Relaxed crystal structures

CuCdF4 (I4/mcm), relaxed in PBE:
{"group": "I4/mcm", "cell": {"a": 5.449, "c": 10.416}, "sites": [["Cu", "4d", 0, 0.5, 0], ["Cd", "4a", 0, 0, 0.25], ["F", "16l", 0.1795, 0.6795, 0.1281]]}

Cs2KCuF6 (Fm-3m), relaxed in PBE:
{"group": "Fm-3m", "cell": {"a": 9.137}, "sites": [["Cu", "4a", 0, 0, 0], ["K", "4b", 0.5, 0.5, 0.5], ["Cs", "8c", 0.25, 0.25, 0.25], ["F", "24e", 0.2128, 0, 0]]}

CsCuF4 (I4/mcm), relaxed in PBE:
{"group": "I4/mcm", "cell": {"a": 6.578, "c": 11.994}, "sites": [["Cu", "4d", 0, 0.5, 0], ["Cs", "4a", 0, 0, 0.25], ["F", "16l", 0.1353, 0.6353, 0.1044]]}

Cs2CuF5 (I4/mmm), relaxed in PBE:
{"group": "I4/mmm", "cell": {"a": 9.12, "c": 8.658}, "sites": [["Cu", "2a", 0, 0, 0], ["Cu", "2b", 0, 0, 0.5], ["Cs", "8f", 0.25, 0.25, 0.25], ["F", "8i", 0.2131, 0, 0], ["F", "8j", 0.302, 0.5, 0], ["F", "4e", 0, 0, 0.2249]]}

Cs4Cu3F8 (I4/mmm), relaxed in PBE:
{"group": "I4/mmm", "cell": {"a": 9.519, "c": 8.042}, "sites": [["Cu", "2a", 0, 0, 0], ["Cu", "4c", 0, 0.5, 0], ["Cs", "8f", 0.25, 0.25, 0.25], ["F", "8i", 0.201, 0, 0], ["F", "8j", 0.1916, 0.5, 0]]}

Cs5Cu2F8 (Immm), relaxed in PBE:
{"group": "Immm", "cell": {"a": 8.253, "b": 8.712, "c": 11.599}, "sites": [["Cu", "2a", 0, 0, 0], ["Cu", "2c", 0.5, 0.5, 0], ["Cs", "2b", 0, 0.5, 0.5], ["Cs", "8k", 0.25, 0.25, 0.25], ["F", "8n", 0.166, 0.1523, 0], ["F", "4i", 0, 0, 0.344], ["F", "4j", 0.5, 0, 0.24]]}

Cs3CuF6 (C2/m), relaxed in PBE:
{"group": "C2/m", "cell": {"a": 11.541, "b": 6.618, "c": 6.852, "beta": 124.46}, "sites": [["Cs", "2a", 0, 0, 0], ["Cs", "4i", 0.2433, 0, 0.7375], ["Cu", "2d", 0, 0.5, 0.5], ["F", "4i", 0.3011, 0, 0.244], ["F", "8j", 0.0336, 0.2924, 0.3367]]}

Cs3CuF6 (Fm-3m), relaxed in PBE:
{"group": "Fm-3m", "cell": {"a": 9.523}, "sites": [["Cu", "4a", 0, 0, 0], ["Cs", "4b", 0.5, 0.5, 0.5], ["Cs", "8c", 0.25, 0.25, 0.25], ["F", "24e", 0.2038, 0, 0]]}

CuZrF6 (I4/mmm), relaxed in PBE:
{"group": "I4/mmm", "cell": {"a": 5.638, "c": 8.557}, "sites": [["Cu", "2a", 0, 0, 0], ["Zr", "2b", 0, 0, 0.5], ["F", "8h", 0.2438, 0.2438, 0], ["F", "4e", 0, 0, 0.2677]]}
